Relaxed structures: I41/amd SrCu2O2(100) on R-3 MnTiO3(01-12)

1 cell of SrCu2O2(100) on 2 of MnTiO3(01-12), with [010] along [01-1-1]; the film is strained by +4.0% and +2.7% in the plane and −2.6% along its normal. The learned potential PET-MAD placed the film on the substrate, for up to three pairs of terminations. DFT then relaxed up to 6 Å on each side of the interface, with the rest of the substrate held and the rest of the film rigid, and the same atoms of each slab alone.

The interface (28 Cu, 20 Mn, 88 O, 14 Sr and 20 Ti atoms), relaxed in r2SCAN+rVV10:
170
Lattice="0 5.5626 0 -10.2259 0 0 0 0 50.4" pbc="T T F"
O -5.859 4.11 7.609
O -0.746 4.11 7.609
O -6.738 1.232 7.701
O -1.625 1.232 7.701
Mn -7.541 3.129 8.015
Mn -2.428 3.129 8.015
Ti -5.331 0.194 8.116
Ti -0.218 0.194 8.116
O -9.157 1.783 8.562
O -4.044 1.783 8.562
O -8.636 4.75 8.698
O -3.523 4.75 8.698
Ti -7.802 0.683 9.414
Ti -2.689 0.683 9.414
Mn -10.174 3.321 9.435
Mn -5.061 3.321 9.435
O -5.992 5.508 9.82
O -0.879 5.508 9.82
O -6.957 2.635 9.908
O -1.844 2.635 9.908
O -8.395 0.795 11.178
O -3.282 0.795 11.178
O -9.357 3.552 11.298
O -4.244 3.552 11.298
Ti -7.665 2.758 11.599
Ti -2.552 2.758 11.599
Mn -5.117 5.547 11.634
Mn -0.004 5.547 11.634
O -6.67 4.17 12.286
O -1.557 4.17 12.286
O -6.112 1.631 12.402
O -0.999 1.631 12.402
Ti -5.113 3.06 13.115
Ti 0 3.06 13.115
Mn -7.67 0.214 13.156
Mn -2.557 0.214 13.156
O -8.546 2.257 13.401
O -3.433 2.257 13.401
O -9.546 4.977 13.573
O -4.433 4.977 13.573
O -5.793 3.175 14.868
O -0.68 3.175 14.868
O -6.793 0.332 15.04
O -1.679 0.332 15.04
Mn -7.67 2.375 15.286
Mn -2.557 2.375 15.286
Ti -5.113 5.092 15.326
Ti 0 5.092 15.326
O -9.227 0.958 16.039
O -4.114 0.958 16.039
O -8.668 3.981 16.155
O -3.556 3.981 16.155
Mn -5.113 2.564 16.909
Mn 0 2.564 16.909
Ti -7.67 5.41 16.868
Ti -2.557 5.41 16.868
O -5.99 4.606 17.154
O -0.877 4.606 17.154
O -6.989 1.764 17.326
O -1.876 1.764 17.326
O -8.35 5.525 18.621
O -3.237 5.525 18.621
O -9.349 2.682 18.793
O -4.236 2.682 18.793
Mn -5.113 4.725 19.038
Mn 0 4.725 19.038
Ti -7.67 1.879 19.079
Ti -2.557 1.879 19.079
O -6.675 3.301 19.77
O -1.552 3.306 19.767
O -6.117 0.762 19.882
O -0.989 0.776 19.881
Ti -5.105 2.181 20.58
Ti -0.004 2.204 20.588
Mn -7.685 4.905 20.616
Mn -2.558 4.908 20.614
O -8.555 1.391 20.901
O -3.428 1.391 20.887
O -4.417 4.109 21.043
O -9.54 4.125 21.094
O -5.775 2.3 22.299
O -0.687 2.326 22.321
O -6.811 4.973 22.467
O -1.711 5.024 22.456
Mn -7.685 1.653 22.71
Mn -2.568 1.536 22.765
Ti -5.058 4.199 22.802
Ti -0.086 4.25 22.818
O -4.158 0.103 23.572
O -9.347 0.043 23.733
O -3.585 3.114 23.695
O -8.691 3.168 23.742
Ti -7.552 4.647 24.228
Mn -0.096 1.773 24.308
Mn -5.125 1.739 24.385
O -5.997 3.707 24.491
Ti -2.61 4.671 24.457
O -7.017 0.941 24.558
O -1.008 3.681 24.576
O -1.84 0.826 24.683
Cu -8.22 1.772 25.774
O -2.965 4.506 26.271
Sr -10.146 4.756 26.448
O -10.036 1.888 26.508
O -7.654 4.566 26.453
Cu -6.265 0.34 26.606
O -5.03 1.777 26.638
Sr -2.548 2.036 26.577
Cu -6.288 3.212 26.563
Cu -4.185 4.635 27.628
Cu -8.974 1.899 28.013
Cu -1.215 0.509 29.108
Cu -1.192 3.262 29.125
Sr -7.64 4.632 29.126
O -0.007 4.672 29.079
Sr -5.109 1.867 29.173
O -2.442 1.893 29.161
O -5.149 4.645 29.196
O -7.614 1.893 29.257
Cu -3.815 4.674 30.443
Cu -8.909 1.857 30.539
Cu -6.398 0.479 31.78
O -0.024 1.79 31.779
O -5.168 1.877 31.78
Sr -2.56 1.857 31.779
Cu -6.409 3.261 31.78
O -7.639 4.653 31.779
O -2.557 4.74 31.781
Sr -0.026 4.667 31.78
Cu -8.959 1.872 33.099
Cu -3.849 4.654 33.096
Cu -1.296 0.48 34.418
Sr -5.139 1.886 34.419
O -2.526 1.872 34.418
O -7.67 1.959 34.419
Cu -1.286 3.261 34.419
Sr -7.673 4.638 34.418
O -5.137 4.571 34.418
O -0.055 4.659 34.419
Cu -8.962 1.872 35.735
Cu -3.846 4.653 35.737
Cu -6.398 0.479 37.057
O -0.024 1.79 37.056
O -5.168 1.877 37.057
Sr -2.56 1.857 37.056
Cu -6.409 3.261 37.057
O -7.639 4.653 37.056
O -2.557 4.74 37.058
Sr -0.026 4.667 37.057
Cu -8.905 1.859 38.293
Cu -3.81 4.663 38.408
Cu -1.244 0.484 39.724
O -7.701 1.909 39.653
Sr -5.118 1.895 39.725
O -2.489 1.882 39.703
Cu -1.241 3.269 39.721
Sr -7.598 4.65 39.706
O -10.212 4.655 39.7
O -5.026 4.602 39.789
Cu -9.27 1.888 40.744
Cu -3.635 4.672 41.036
O -5.135 1.888 42.243
O -7.531 4.67 42.24
O -2.29 4.801 42.245
Sr -2.578 1.823 42.309
Sr -10.128 4.677 42.303
Cu -6.352 0.514 42.415
O -10.179 1.898 42.415
Cu -6.351 3.264 42.417
Cu -8.319 1.895 42.893

The strained slab of I41/amd SrCu2O2(100) alone (28 Cu, 28 O and 14 Sr atoms), relaxed in r2SCAN+rVV10:
70
Lattice="0 5.5626 0 -10.2259 0 0 0 0 30.24" pbc="T T F"
Cu -8.325 1.901 6.687
Cu -6.363 0.532 7.125
O -10.175 1.917 7.112
Cu -6.357 3.252 7.122
Sr -2.567 1.814 7.264
O -5.141 1.89 7.29
Sr -10.118 4.673 7.25
O -7.515 4.672 7.287
O -2.275 4.831 7.309
Cu -3.631 4.681 8.509
Cu -9.285 1.897 8.813
O -5.023 4.603 9.749
Cu -1.214 0.497 9.811
Sr -5.117 1.898 9.847
O -2.472 1.885 9.833
Cu -1.22 3.267 9.815
O -10.2 4.657 9.829
O -7.694 1.905 9.88
Sr -7.595 4.654 9.856
Cu -3.799 4.668 11.127
Cu -8.9 1.864 11.246
Cu -6.393 0.484 12.485
O -0.019 1.795 12.484
O -5.162 1.882 12.486
Sr -2.555 1.862 12.484
Cu -6.404 3.266 12.485
O -7.634 4.658 12.484
O -2.551 4.745 12.486
Sr -0.02 4.672 12.485
Cu -8.954 1.876 13.803
Cu -3.844 4.658 13.802
Cu -1.291 0.485 15.123
Sr -5.133 1.891 15.124
O -2.521 1.876 15.123
O -7.665 1.964 15.124
Cu -1.28 3.265 15.124
Sr -7.668 4.643 15.123
O -5.132 4.576 15.123
O -0.05 4.663 15.124
Cu -8.957 1.877 16.44
Cu -3.841 4.658 16.442
Cu -6.393 0.484 17.762
O -0.019 1.795 17.761
O -5.162 1.882 17.762
Sr -2.555 1.862 17.761
Cu -6.404 3.266 17.762
O -7.634 4.658 17.761
O -2.551 4.745 17.763
Sr -0.02 4.672 17.762
Cu -8.9 1.864 18.998
Cu -3.805 4.668 19.113
Cu -1.238 0.488 20.429
O -7.696 1.914 20.358
Sr -5.113 1.9 20.43
O -2.484 1.887 20.408
Cu -1.236 3.273 20.426
O -10.207 4.66 20.405
Sr -7.592 4.655 20.411
O -5.02 4.607 20.495
Cu -9.265 1.893 21.449
Cu -3.63 4.677 21.741
O -5.13 1.893 22.948
O -7.526 4.674 22.946
Sr -2.572 1.828 23.014
Sr -10.123 4.682 23.008
O -2.285 4.806 22.95
Cu -6.347 0.518 23.12
O -10.173 1.903 23.12
Cu -6.346 3.268 23.122
Cu -8.314 1.899 23.598
